Relaxed point defects in Sr2Ti6O11N2 (C2/m)

Each is one defect in a periodic cell, named by the atoms that it adds and removes. Nearby atoms may have rearranged, and its site needn't be the most stable one. Unless it was free, the lattice is the bulk crystal's, which may come from another functional.

N in place of one Ti atom (N11O55Sr10Ti29, charge +1), loosely relaxed in r2SCAN:
105
Lattice="6.0362 1.9275 9.1119 1.3809 7.7102 -9.0399 -7.417 9.6377 -0.0719" pbc="T T T"
O -1.146 11.564 -8.203
O -4.266 15.43 -8.11
Sr 0.33 9.595 -7.112
Ti -2.49 11.534 -6.929
N -2.849 13.498 -6.92
O 1.957 7.717 -6.299
O -1.051 7.702 -5.633
O -1.05 11.617 -5.577
Ti -3.974 17.358 -5.315
O -3.711 11.581 -5.197
Ti -4.19 13.506 -5.179
O -3.607 15.414 -5.235
O -2.159 17.348 -4.15
Ti -1.826 15.485 -4
Ti -1.86 7.754 -3.921
O -2.358 9.668 -3.929
Ti -1.864 11.588 -3.912
O -2.407 13.536 -3.888
O -5.033 13.608 -3.541
O 2.4 11.527 -3.445
O 2.574 7.392 -3.259
O -0.493 7.742 -2.753
O -0.573 3.799 -2.683
O -0.558 11.584 -2.659
O -0.589 15.41 -2.665
N -3.238 15.774 -2.282
N 3.256 6.974 -2.168
N -3.138 7.733 -2.247
Ti -3.596 9.628 -2.197
N 4.308 9.621 -2.178
N -3.267 11.594 -2.245
Ti -3.583 13.409 -2.192
Ti 3.872 11.492 -2.133
Sr 1.213 9.549 -1.964
Sr -6.42 11.543 -2.005
Sr 1.091 13.469 -1.975
Sr 0.799 5.679 -1.865
O 2.754 7.473 -1.094
O -1.981 13.563 -1.108
O -1.809 5.801 -1.04
O -1.834 9.691 -1.025
Ti -1.755 3.796 -0.879
Ti -1.665 7.765 -0.891
Ti 5.695 9.535 -0.874
O -4.911 9.603 -0.895
Ti -1.667 11.617 -0.876
O 2.507 3.971 -0.828
O 2.515 11.538 -0.827
Ti -1.546 15.518 -0.798
O -1.211 17.333 -0.765
O 0.127 7.724 -0.201
O -0.011 3.854 -0.029
O -0.014 11.767 -0.018
O -0.004 15.013 0.034
O 0.001 0.336 0.077
O -2.456 7.741 0.812
Ti -5.784 9.678 0.775
O -2.526 11.608 0.805
Ti 1.671 3.873 0.868
O 4.876 5.859 0.871
O 4.867 9.544 0.85
O 1.841 9.6 0.883
Ti 1.699 11.55 0.851
Ti 1.703 15.413 0.904
O 1.898 1.974 0.993
O 1.775 5.824 1.01
O 1.911 13.473 1.021
Ti 1.519 7.706 1.112
Sr -1.03 13.512 2.019
Sr -1.146 5.711 2.06
Ti -3.856 7.688 2.053
Ti 3.581 9.615 2.144
Ti -3.823 11.66 2.12
N 3.148 3.904 2.25
Ti 3.571 5.813 2.179
Sr 6.353 7.751 2.167
N -4.208 9.653 2.166
Sr -1.223 9.702 2.17
N 3.161 11.542 2.234
N 3.114 7.72 2.261
O 0.512 11.53 2.649
O 0.496 3.842 2.66
O 0.479 7.75 2.663
O 0.538 15.445 2.654
O -2.376 7.633 3.397
O -2.431 11.674 3.426
O 4.962 5.826 3.509
O 2.328 1.928 3.945
Ti 1.818 3.864 3.906
O 2.292 5.801 3.938
O 2.326 9.649 3.919
Ti 1.842 11.559 3.883
Ti 1.9 7.726 3.994
O 3.657 3.867 5.184
Ti 4.126 5.75 5.21
O 3.635 7.725 5.17
Ti -3.268 11.518 5.195
O 1.005 7.75 5.61
O 1.031 11.549 5.588
O -1.886 11.556 6.389
N 2.828 5.794 6.882
Sr -0.299 9.636 6.93
Ti 2.488 7.716 6.971
O 4.171 3.843 8.122
O 1.124 7.763 8.224

N in place of one Ti atom (N11O55Sr10Ti29, charge +3), loosely relaxed in r2SCAN:
105
Lattice="6.0362 1.9275 9.1119 1.3809 7.7102 -9.0399 -7.417 9.6377 -0.0719" pbc="T T T"
O -1.124 11.406 -8.249
O -4.232 15.431 -8.08
Sr 0.343 9.605 -6.951
Ti -2.469 11.518 -6.96
N -2.805 13.489 -6.935
O 1.959 7.707 -6.283
O -1.067 7.69 -5.591
O -1.04 11.594 -5.582
Ti -3.996 17.382 -5.274
O -3.687 11.574 -5.202
Ti -4.158 13.5 -5.176
O -3.604 15.426 -5.214
Ti -1.861 15.516 -3.98
O -2.232 17.421 -4.042
Ti -1.885 7.72 -3.896
O -2.358 9.652 -3.911
Ti -1.874 11.573 -3.922
O -2.403 13.544 -3.883
O -5.034 13.602 -3.558
O 2.29 11.503 -3.538
O 2.55 7.42 -3.194
O -0.602 3.797 -2.703
O -0.518 7.687 -2.743
O -0.586 11.577 -2.651
O -0.629 15.417 -2.645
N -3.151 7.706 -2.206
Ti -3.61 9.624 -2.201
N -3.278 11.58 -2.232
Ti 3.625 11.679 -2.249
Ti -3.594 13.403 -2.201
N -3.27 15.804 -2.197
N 3.286 7.07 -2.098
Sr 0.851 5.673 -1.955
Sr -6.421 11.536 -2.045
Sr 0.932 13.507 -1.95
Sr 0.992 9.607 -1.93
N 4.627 10.053 -1.914
O 2.94 7.76 -1.068
O -1.977 13.554 -1.109
O -1.785 5.733 -0.981
O -1.798 9.664 -1.027
Ti -1.748 3.892 -0.909
O 2.501 3.97 -0.856
Ti -1.681 7.763 -0.868
O -4.927 9.581 -0.887
Ti -1.699 11.608 -0.857
O 2.404 11.576 -0.88
Ti -1.532 15.464 -0.76
O -1.03 17.279 -0.716
Ti 5.907 9.394 -0.601
O 0.144 7.715 -0.248
O -0.016 3.622 -0.122
O -0.043 11.741 -0.001
O 0.019 0.493 0.1
O -0.008 14.92 0.066
Ti 1.637 3.854 0.822
O -2.431 7.737 0.844
Ti -5.728 9.67 0.805
O -2.536 11.584 0.816
O 1.803 5.823 0.919
O 4.887 5.886 0.875
O 1.858 9.61 0.873
Ti 1.674 11.55 0.866
Ti 1.706 15.405 0.908
O 1.959 1.965 0.991
Ti 1.531 7.715 1.043
O 4.962 9.483 0.959
O 1.942 13.467 1.015
Sr -1.168 5.746 2.137
Ti 3.545 5.811 2.131
Ti -3.864 7.684 2.068
Ti -3.845 11.661 2.107
Sr -1.038 13.508 2.068
N 3.136 3.905 2.218
Ti 3.564 9.614 2.189
N -4.22 9.661 2.19
Sr -1.2 9.712 2.165
N 3.167 11.528 2.232
N 3.103 7.716 2.254
Sr 6.345 7.699 2.379
O 0.5 3.875 2.571
O 0.474 7.744 2.604
O 0.53 11.543 2.639
O 0.57 15.432 2.654
O -2.382 7.7 3.445
O -2.406 11.696 3.436
O 4.949 5.815 3.493
Ti 1.833 3.87 3.827
O 2.311 1.942 3.94
O 2.261 5.804 3.893
Ti 1.878 7.71 3.923
O 2.32 9.64 3.904
Ti 1.861 11.567 3.877
O 3.579 3.905 5.095
Ti 4.115 5.739 5.169
O 3.602 7.71 5.166
Ti -3.142 11.56 5.167
O 0.988 7.732 5.581
O 1.057 11.537 5.584
O -1.757 11.486 6.282
Sr -0.267 9.608 6.837
N 2.798 5.806 6.892
Ti 2.395 7.72 6.91
O 4.055 3.505 7.694
O 1.076 7.764 8.205

N in place of one Ti atom (N11O55Sr10Ti29, charge -1), loosely relaxed in r2SCAN:
105
Lattice="6.0362 1.9275 9.1119 1.3809 7.7102 -9.0399 -7.417 9.6377 -0.0719" pbc="T T T"
O -1.122 11.611 -8.214
O -4.32 15.415 -8.101
Sr 0.347 9.632 -7.208
Ti -2.439 11.552 -6.929
N -2.88 13.498 -6.862
O 1.934 7.736 -6.468
O -1.033 7.679 -5.598
O -1.016 11.647 -5.567
O -3.684 11.578 -5.168
Ti -4.171 13.479 -5.199
O -3.613 15.423 -5.172
Ti 3.215 7.727 -5.082
Ti -1.8 15.47 -4.145
O -2.273 17.309 -4.134
Ti -1.862 7.736 -3.89
O -2.318 9.666 -3.925
Ti -1.835 11.563 -3.916
O -2.393 13.553 -3.874
O 2.084 7.585 -3.747
O 2.448 11.58 -3.452
O -5.013 13.609 -3.534
O -0.527 3.822 -2.676
O -0.532 11.582 -2.658
O -0.679 15.432 -2.664
O -0.548 7.777 -2.608
N -3.171 7.722 -2.261
Sr 1.37 9.506 -2.29
N -3.24 11.552 -2.25
Sr 1.001 5.795 -2.191
Ti -3.618 9.61 -2.174
N 4.329 9.644 -2.18
Ti -3.581 13.328 -2.194
Ti 3.944 11.504 -2.108
N -3.464 15.61 -2.105
N 3.793 7.089 -2.014
Sr 1.156 13.417 -2
Sr -6.461 11.538 -1.935
O -1.982 13.56 -1.117
O -1.737 5.8 -1.019
O -1.869 9.691 -0.973
Ti -1.684 3.86 -0.897
Ti -1.677 7.742 -0.888
O 2.048 7.663 -0.856
O -4.939 9.575 -0.924
Ti -1.632 11.588 -0.859
O 2.512 3.967 -0.84
Ti 5.727 9.517 -0.845
O 2.538 11.51 -0.83
Ti -1.427 15.443 -0.756
O -1.18 17.301 -0.725
O -0.003 0.368 -0.012
O 0.005 3.722 0.01
O 0.002 11.806 0.007
O 0.039 14.914 0.053
O -0.252 7.789 0.342
O -2.754 7.665 0.669
Ti 1.59 7.73 0.825
Ti -5.784 9.709 0.827
Ti 1.733 11.546 0.848
O -2.5 11.638 0.805
Ti 1.702 3.901 0.868
O 4.89 5.838 0.856
O 4.865 9.54 0.859
Ti 1.756 15.391 0.928
O 1.918 1.969 0.972
O 1.974 13.474 1.017
O 1.736 5.793 1.099
O 1.775 9.664 1.07
Sr -1.043 5.808 1.963
Ti -3.949 7.767 1.995
Sr -1.075 9.636 2.008
N -4.205 9.653 2.078
Ti -3.818 11.587 2.13
Sr -1.084 13.479 2.089
N 3.178 3.888 2.244
Ti 3.569 5.817 2.191
N 3.124 7.719 2.244
Sr 6.345 7.752 2.159
Ti 3.577 9.607 2.192
N 3.209 11.56 2.249
O 0.512 3.837 2.676
O 0.528 11.581 2.674
O 0.528 15.419 2.672
O 0.453 7.738 2.835
O -2.33 7.671 3.326
O -2.426 11.609 3.429
O 4.993 5.83 3.509
O 2.323 1.929 3.93
Ti 1.857 3.863 3.886
O 2.359 5.794 3.944
Ti 1.86 7.717 3.898
O 2.365 9.653 3.948
Ti 1.871 11.564 3.882
O 3.712 3.862 5.189
Ti 4.154 5.77 5.218
O 3.722 7.729 5.22
Ti -3.285 11.485 5.193
O 1.049 7.709 5.645
O 1.043 11.548 5.574
O -1.881 11.505 6.357
N 2.871 5.802 6.886
Ti 2.47 7.713 6.926
Sr -0.271 9.634 6.922
O 4.181 3.857 8.125
O 1.141 7.75 8.242

N in place of one Ti atom (N11O55Sr10Ti29, charge -3), loosely relaxed in r2SCAN:
105
Lattice="6.0362 1.9275 9.1119 1.3809 7.7102 -9.0399 -7.417 9.6377 -0.0719" pbc="T T T"
O -1.144 11.481 -8.211
O -4.645 15.097 -7.982
Sr 0.652 9.592 -7.289
Ti -2.457 11.505 -6.897
N -2.87 13.415 -6.888
O 1.708 7.735 -6.115
O -1.031 11.538 -5.578
O -1.034 7.67 -5.536
O -3.769 15.425 -5.302
Ti 3.168 7.736 -5.191
Ti -4.178 13.434 -5.248
O -3.676 11.508 -5.141
O -2.348 13.499 -3.956
Ti -1.859 15.444 -4.01
O -2.38 17.356 -3.991
Ti -1.843 11.57 -3.886
Ti -1.861 7.698 -3.807
O -2.287 9.625 -3.847
O 2.415 11.583 -3.461
O -4.994 13.512 -3.543
O 2.415 7.741 -3.433
O -0.522 3.846 -2.663
O -0.474 7.66 -2.65
O -0.481 11.619 -2.676
O -0.54 15.453 -2.734
N -3.199 15.447 -2.256
N -3.13 7.705 -2.212
Ti 3.84 7.741 -2.173
N 4.271 9.645 -2.232
Ti 3.839 11.535 -2.154
N -3.135 11.569 -2.25
Ti -3.575 13.512 -2.231
Sr 1.057 9.642 -2.098
Ti -3.508 9.652 -2.136
Sr 1.081 5.775 -1.962
Sr 1.048 13.533 -2.012
Sr -6.349 11.521 -1.882
O -1.907 13.51 -1.062
O -1.893 5.759 -0.996
O -1.555 9.64 -0.983
O -1.718 17.349 -1.044
Ti -1.735 3.857 -0.888
O 2.524 3.887 -0.854
Ti -1.676 11.589 -0.867
Ti -1.703 15.421 -0.94
Ti -1.68 7.702 -0.82
O 2.526 7.816 -0.83
Ti 5.787 9.643 -0.786
O 2.512 11.481 -0.825
O -4.28 9.662 -0.473
O -0.006 15.051 -0.112
O -0.007 3.959 -0.026
O -0.019 7.397 0.036
O -0.025 11.827 0.051
O -2.606 7.702 0.778
N -4.881 9.345 0.814
O -2.582 11.614 0.756
O -2.463 15.51 0.817
Ti 1.676 3.962 0.85
Ti 1.659 7.747 0.86
O 4.974 9.638 0.936
Ti 1.661 11.503 0.86
Ti 1.627 15.26 0.863
O 1.786 2.136 1.046
O 1.986 5.855 0.956
O 1.568 9.625 0.958
O 1.892 13.368 1.067
Ti -4.186 7.723 1.866
Sr -1.251 5.841 2.025
N -4.213 9.702 2
Ti -3.991 11.679 2.009
Sr -1.138 13.428 1.971
Sr 6.525 7.702 2.121
Sr -1.29 9.631 2.112
Ti 3.617 5.871 2.171
N 3.208 3.959 2.264
N 3.114 7.782 2.255
Ti 3.685 9.643 2.295
N 3.087 11.485 2.302
O 0.515 4.018 2.655
O 0.458 7.701 2.696
O 0.469 15.176 2.732
O 0.442 11.525 2.795
O -2.473 7.742 3.388
O -2.497 11.563 3.357
O 5.015 5.876 3.529
O 2.271 1.973 3.845
Ti 1.862 3.92 3.864
O 2.354 5.837 3.928
Ti 1.812 7.728 3.889
Ti 1.818 11.526 3.937
O 2.333 9.635 3.995
Ti -3.234 11.574 5.081
O 3.683 3.88 5.155
Ti 4.18 5.796 5.216
O 3.697 7.713 5.223
O 1.028 7.705 5.61
O 1.06 11.548 5.784
O -1.855 11.563 6.196
N 2.847 5.777 6.86
Ti 2.449 7.711 6.919
Sr -0.366 9.736 7.355
O 4.2 3.867 8.077
O 1.158 7.702 8.242
O -1.326 11.707 8.726

N in place of one Ti atom (N11O55Sr10Ti29, charge +4, atomic moments summing to 0.7 μB), loosely relaxed in r2SCAN:
105
Lattice="6.0362 1.9275 9.1119 1.3809 7.7102 -9.0399 -7.417 9.6377 -0.0719" pbc="T T T"
O -1.105 11.445 -8.234
O -4.224 15.426 -8.066
Sr 0.324 9.598 -6.963
Ti -2.465 11.517 -6.962
N -2.81 13.487 -6.937
O 1.971 7.721 -6.293
O -1.053 7.693 -5.602
O -1.038 11.593 -5.575
Ti -3.995 17.363 -5.275
O -3.682 11.567 -5.209
Ti -4.16 13.49 -5.184
O -3.604 15.426 -5.214
O -2.237 17.424 -4.05
Ti -1.865 15.521 -3.983
Ti -1.872 7.719 -3.911
O -2.368 9.649 -3.917
Ti -1.883 11.569 -3.931
O -2.401 13.546 -3.885
O 2.244 11.587 -3.575
O -5.035 13.599 -3.565
O 2.559 7.429 -3.2
O -0.621 3.744 -2.674
O -0.513 7.692 -2.747
O -0.605 11.567 -2.642
O -0.642 15.444 -2.637
Ti 3.553 11.776 -2.283
N -3.145 7.707 -2.222
Ti -3.612 9.617 -2.209
N -3.301 11.58 -2.232
Ti -3.581 13.404 -2.21
N -3.265 15.816 -2.186
N 3.288 7.077 -2.096
Sr -6.357 11.544 -2.064
Sr 0.852 5.667 -1.993
Sr 0.882 13.522 -1.982
Sr 0.979 9.604 -1.944
N 4.51 10.166 -1.624
O 2.926 7.767 -1.072
O 5.194 11.223 -1.08
O -1.971 13.554 -1.115
O -1.764 5.753 -0.984
O -1.825 9.665 -1.023
Ti -1.746 3.936 -0.891
O 2.503 3.976 -0.868
Ti -1.676 7.763 -0.877
O -4.944 9.555 -0.906
Ti -1.691 11.602 -0.871
O 2.341 11.596 -0.918
Ti -1.515 15.447 -0.74
Ti 6.03 9.346 -0.619
O -0.913 17.25 -0.637
O 0.146 7.738 -0.248
O -0.007 3.64 -0.122
O -0.055 11.71 0.009
O 0.042 0.539 0.096
O -0.008 14.858 0.072
Ti 1.639 3.868 0.797
O -2.426 7.727 0.836
Ti -5.71 9.635 0.801
O 1.903 9.605 0.85
O -2.517 11.597 0.834
O 1.824 5.816 0.922
O 4.906 5.888 0.89
O 5.001 9.418 0.944
Ti 1.682 11.547 0.861
O -5.421 11.598 0.886
Ti 1.7 15.395 0.897
Ti 1.556 7.713 1.007
O 1.961 13.461 1.006
Ti -3.872 11.649 2.041
Ti 3.557 5.796 2.141
Ti -3.847 7.671 2.066
Ti 3.602 9.602 2.143
Sr -1.179 9.692 2.111
Sr -1.017 13.497 2.063
N 3.142 3.891 2.23
Sr -1.156 5.747 2.152
N -4.216 9.66 2.181
N 3.19 11.521 2.211
N 3.117 7.702 2.254
Sr 6.35 7.685 2.394
O 0.5 3.851 2.56
O 0.504 7.745 2.581
O 0.55 11.523 2.621
O 0.575 15.425 2.643
O -2.378 7.704 3.447
O 4.956 5.764 3.521
O -2.338 11.669 3.471
Ti 1.82 3.875 3.802
O 2.284 5.79 3.893
Ti 1.897 7.719 3.895
O 2.335 9.631 3.896
Ti 1.875 11.547 3.867
O 2.365 1.944 3.975
Ti -3.18 11.575 5.045
O 3.547 3.851 5.205
Ti 4.113 5.748 5.183
O 3.631 7.696 5.164
O 0.991 7.74 5.56
O 1.038 11.542 5.567
O -1.959 11.53 6.425
Sr -0.291 9.627 6.749
N 2.792 5.841 6.894
Ti 2.359 7.751 6.89
O 1.045 7.793 8.186

N in place of one Ti atom (N11O55Sr10Ti29, charge -2, atomic moments summing to 0.8 μB), loosely relaxed in r2SCAN:
105
Lattice="6.0362 1.9275 9.1119 1.3809 7.7102 -9.0399 -7.417 9.6377 -0.0719" pbc="T T T"
O -1.141 11.466 -8.213
O -4.295 15.184 -8.001
Sr 0.624 9.599 -7.232
Ti -2.423 11.465 -6.88
N -2.808 13.397 -6.827
O 1.693 7.687 -6.129
O -1.029 11.495 -5.557
O -1.056 7.732 -5.538
Ti 3.145 7.707 -5.193
Ti -4.184 13.419 -5.221
O -3.728 15.407 -5.248
O -3.698 11.512 -5.125
Ti -1.867 15.446 -3.952
O -2.385 17.346 -3.982
Ti -1.845 11.561 -3.863
O -2.334 13.49 -3.937
Ti -1.863 7.691 -3.824
O -2.33 9.627 -3.822
O 2.405 11.585 -3.461
O -4.995 13.493 -3.526
O 2.402 7.709 -3.443
O -0.511 3.83 -2.668
O -0.491 7.679 -2.656
O -0.487 11.585 -2.666
O -0.528 15.458 -2.713
N -3.182 15.437 -2.271
N -3.152 7.696 -2.195
Ti 3.84 7.741 -2.166
Ti -3.52 9.637 -2.155
N 4.233 9.644 -2.248
Ti 3.836 11.54 -2.158
N -3.15 11.573 -2.21
Ti -3.567 13.497 -2.224
Sr 1.066 9.63 -2.1
Sr 1.073 5.781 -2.024
Sr 1.041 13.51 -2.016
Sr -6.393 11.509 -1.863
O -1.832 13.522 -1.066
O -1.865 5.753 -1.008
O -1.605 9.638 -0.951
O -1.812 17.351 -1.048
Ti -1.726 3.859 -0.896
Ti -1.724 15.418 -0.928
O 2.535 3.919 -0.844
Ti -1.692 7.696 -0.821
O 2.525 7.776 -0.833
Ti 5.751 9.642 -0.803
O 2.51 11.522 -0.827
Ti -1.693 11.577 -0.839
O -4.38 9.634 -0.458
O -0.01 3.96 -0.018
O -0.012 7.469 0.03
O 0.006 15.34 -0.042
O -0.029 11.797 0.08
N -5.009 9.622 0.722
Ti 1.682 3.969 0.836
O -2.573 7.661 0.8
O -2.603 11.638 0.758
O 4.912 5.843 0.873
Ti 1.668 7.752 0.853
O 4.953 9.659 0.925
Ti 1.663 11.528 0.857
Ti 1.678 15.299 0.851
O 1.92 5.863 1.024
O 1.662 9.643 0.967
O 1.726 2.153 1.069
O 1.898 13.41 1.07
N -4.289 9.634 1.843
Sr 6.639 7.728 1.865
Sr -1.145 5.809 1.98
Ti -4.016 7.588 2.049
Ti -4.023 11.672 2.026
Sr -1.154 13.451 2.022
Sr -1.245 9.643 2.055
Ti 3.616 5.872 2.193
N 3.208 3.941 2.264
N 3.121 7.78 2.27
Ti 3.67 9.644 2.277
N 3.075 11.501 2.321
O 0.498 4.008 2.682
O 0.456 7.732 2.692
O 0.504 15.27 2.694
O 0.428 11.537 2.798
O -2.528 11.506 3.342
O -2.482 7.761 3.397
O 5.015 5.826 3.523
O 2.263 1.938 3.833
Ti 1.852 3.922 3.869
O 2.347 5.831 3.931
Ti 1.809 7.737 3.882
Ti 1.804 11.53 3.938
O 2.315 9.639 3.999
O 3.674 3.866 5.148
Ti -3.253 11.563 5.075
Ti 4.189 5.786 5.213
O 3.704 7.71 5.217
O 1.024 7.708 5.612
O 1.041 11.553 5.8
O -1.873 11.564 6.192
N 2.867 5.768 6.85
Ti 2.454 7.702 6.901
Sr -0.372 9.685 7.226
O 4.222 3.856 8.063
O 1.162 7.63 8.226
O -1.361 11.566 8.733

Sr in place of one O atom (N10O54Sr11Ti30, charge +2), loosely relaxed in r2SCAN:
105
Lattice="6.0362 1.9275 9.1119 1.3809 7.7102 -9.0399 -7.417 9.6377 -0.0719" pbc="T T T"
O -1.201 11.554 -8.259
O -4.241 15.423 -8.116
Sr 0.277 9.655 -7.04
Ti -2.467 11.567 -6.915
N -2.879 13.507 -6.845
O 1.859 7.718 -6.409
O -1.065 7.703 -5.612
O -1.07 11.546 -5.615
O -3.734 11.576 -5.186
Ti -4.194 13.516 -5.216
O -3.686 15.445 -5.174
Ti 3.178 7.713 -5.106
Ti -1.886 7.716 -3.92
O -2.368 9.633 -3.932
Ti -1.891 11.536 -3.908
O -2.345 13.473 -3.938
Ti -1.922 15.357 -3.909
O -5.013 13.542 -3.514
O 2.401 7.706 -3.441
O 2.401 11.542 -3.447
O -0.493 15.627 -2.784
O -0.527 3.858 -2.684
O -0.547 7.715 -2.675
O -0.55 11.547 -2.675
N -3.189 7.7 -2.252
N -3.205 11.565 -2.27
N -3.155 15.447 -2.293
Ti -3.649 9.617 -2.186
N 4.237 9.612 -2.22
Ti 3.83 11.569 -2.168
Ti -3.605 13.508 -2.22
Sr 1.053 5.779 -2.065
Sr 1.085 9.631 -2.106
Ti 3.837 7.709 -2.049
Sr -6.438 11.52 -2.015
Sr 1.001 13.537 -2.032
O -1.777 13.515 -1.098
O -1.799 5.768 -1.018
Ti -1.721 7.664 -0.956
O -1.858 9.642 -0.995
Ti -1.734 11.587 -0.962
O -1.901 17.349 -0.954
Ti -1.719 3.853 -0.896
O -4.893 9.659 -0.854
Ti -1.721 15.419 -0.858
O 2.536 3.894 -0.808
O 2.439 7.675 -0.829
Ti 5.681 9.649 -0.778
O 2.523 11.589 -0.829
O -0.025 3.781 -0.001
O -0.058 7.738 0.049
O -0.032 11.56 0.023
O -0.019 15.443 -0.02
O -2.588 7.675 0.774
O -2.568 11.637 0.772
Ti 1.686 11.555 0.814
O -2.581 15.363 0.79
Ti 1.664 3.859 0.857
Ti 1.66 7.702 0.854
Ti -5.756 9.685 0.897
O 4.848 9.672 0.88
Ti 1.699 15.393 0.94
O 1.812 1.938 1.01
O 1.809 9.637 0.987
O 1.72 5.781 1.054
O 1.734 13.481 1.069
Sr -1.067 9.642 1.436
Sr -1.028 5.803 1.911
Sr -1.006 13.461 1.943
Sr 6.273 7.705 2.137
Ti -3.835 7.756 2.111
Ti -3.826 11.551 2.117
Ti 3.555 5.747 2.211
N 3.142 7.699 2.234
N -4.287 9.647 2.157
Ti 3.525 9.641 2.195
N 3.13 11.571 2.243
N 3.138 3.838 2.268
O 0.474 3.838 2.675
O 0.458 7.837 2.744
O 0.504 15.443 2.67
O 0.439 11.424 2.773
O 4.967 5.79 3.493
O -2.427 7.974 3.454
O -2.427 11.323 3.454
Ti 1.899 7.678 3.847
O 2.349 1.908 3.942
Ti 1.817 3.835 3.868
O 2.299 5.772 3.913
O 2.334 9.636 3.917
Ti 1.878 11.595 3.866
Sr -0.684 9.66 4.534
Ti 4.102 1.994 5.206
O 3.694 3.876 5.184
Ti 4.169 5.807 5.223
O 3.67 7.713 5.172
O 0.994 7.797 5.575
O 0.997 11.455 5.583
O -1.887 11.351 6.249
N 2.85 5.79 6.84
Ti 2.385 7.714 6.882
Sr -0.403 9.643 7.618
O 4.221 3.838 8.026
O 1.15 7.658 8.257
O -1.406 11.573 8.974

Sr in place of one O atom (N10O54Sr11Ti30, charge +4), relaxed in r2SCAN:
105
Lattice="6.0362 1.9275 9.1119 1.3809 7.7102 -9.0399 -7.417 9.6377 -0.0719" pbc="T T T"
O 1.406 7.719 -8.964
O -1.138 11.532 -8.166
O -4.164 15.436 -8.067
Sr 0.361 9.595 -6.967
Ti -2.489 11.504 -6.866
N -2.827 13.491 -6.82
O 1.843 7.576 -6.173
O -1.008 7.58 -5.58
O -1.048 11.527 -5.56
Ti 3.312 7.746 -5.162
O -3.717 11.548 -5.166
Ti -4.113 13.455 -5.201
O -3.646 15.434 -5.146
Sr 0.712 5.788 -4.514
Ti -1.872 7.751 -3.851
O -2.302 9.638 -3.886
O -2.323 13.478 -3.899
Ti -1.828 15.324 -3.899
O -2.274 17.364 -3.91
Ti -1.821 11.553 -3.838
O -4.994 13.609 -3.491
O 2.443 11.6 -3.392
O 2.469 7.637 -3.268
O -0.433 4.037 -2.764
O -0.413 7.54 -2.823
O -0.482 11.576 -2.643
O -0.518 15.383 -2.637
Ti 4.087 7.709 -2.32
N -3.08 7.727 -2.171
Ti -3.545 9.652 -2.198
N -3.145 11.566 -2.227
N -3.173 15.431 -2.177
N 4.23 9.641 -2.114
Sr -6.373 11.624 -2.069
Ti 3.833 11.601 -2.067
Ti -3.599 13.479 -2.144
Sr 1.034 9.64 -2.042
Sr 1.079 13.486 -1.928
Sr 1.032 5.74 -1.438
O -1.711 9.644 -1.015
O -1.822 13.486 -0.975
O -1.753 17.359 -0.999
O -1.779 5.8 -0.938
Ti -1.679 15.364 -0.906
Ti -1.69 3.866 -0.763
Ti -1.63 7.745 -0.785
O -4.842 9.676 -0.849
Ti 5.726 9.693 -0.827
Ti -1.668 11.552 -0.826
O 2.563 11.591 -0.757
O -4.84 13.445 -0.802
O 0.24 7.759 -0.238
O 0.04 3.862 -0.012
O 0.016 11.679 0.034
O 0.029 15.411 0.059
Ti -5.677 9.656 0.766
O -2.544 11.547 0.847
O -2.525 15.442 0.813
O 1.868 5.86 0.937
O -2.413 7.75 0.897
O 1.878 9.586 0.932
O 4.888 9.662 0.87
Ti 1.685 11.509 0.908
Ti 1.732 15.396 0.894
Ti 1.707 3.863 0.984
O 1.802 1.944 1.12
O 1.819 13.49 1.1
Ti 1.489 7.735 1.233
Sr 6.471 7.712 1.509
Sr -0.969 13.512 1.959
Ti -3.871 7.706 2.136
Ti -3.847 11.618 2.148
Ti 3.646 5.844 2.225
Ti 3.633 9.604 2.222
N -4.249 9.662 2.239
Sr -1.205 9.696 2.227
N 3.177 3.903 2.298
Sr -1.219 5.721 2.252
N 3.119 7.721 2.286
N 3.163 11.527 2.292
O 0.534 3.904 2.696
O 0.517 11.505 2.692
O 0.465 7.723 2.753
O 0.511 15.561 2.78
O -2.402 7.72 3.487
O -2.406 11.601 3.474
O 5.026 5.957 3.555
Ti 1.859 3.898 3.944
Ti 1.849 11.537 3.91
O 2.349 1.958 3.98
O 2.347 5.808 3.98
O 2.358 9.631 3.969
Ti 1.922 7.72 4.077
Ti -3.196 11.672 5.146
O 3.727 3.885 5.226
O 3.645 7.724 5.214
Ti 4.157 5.785 5.28
O 1.071 11.529 5.644
O 1.04 7.754 5.687
O -1.888 11.606 6.395
N 2.91 5.804 6.917
Ti 2.533 7.734 7.019
Sr -0.302 9.638 6.988
O 4.286 3.884 8.082
O 1.202 7.716 8.292
